Relaxed crystal structures

LiCaAlP2 (P2/m), relaxed in r2SCAN:
{"group": "P2/m", "cell": {"a": 7.132, "b": 3.994, "c": 6.785, "beta": 89.84}, "sites": [["Ca", "1a", 0, 0, 0], ["Ca", "1e", 0.5, 0.5, 0], ["Al", "2m", 0.3345, 0, 0.6245], ["Li", "2n", 0.8365, 0.5, 0.6285], ["P", "2m", 0.3458, 0, 0.2719], ["P", "2n", 0.8253, 0.5, 0.2566]]}

Li2CaAl4Te8 (P-4), relaxed in r2SCAN:
{"group": "P-4", "cell": {"a": 6.736, "c": 11.04}, "sites": [["Ca", "1a", 0, 0, 0], ["Li", "2g", 0, 0.5, 0.2745], ["Al", "1b", 0, 0, 0.5], ["Al", "1c", 0.5, 0.5, 0], ["Al", "2g", 0, 0.5, 0.7331], ["Te", "4h", 0.289, 0.2644, 0.1384], ["Te", "4h", 0.7761, 0.7461, 0.6166]]}
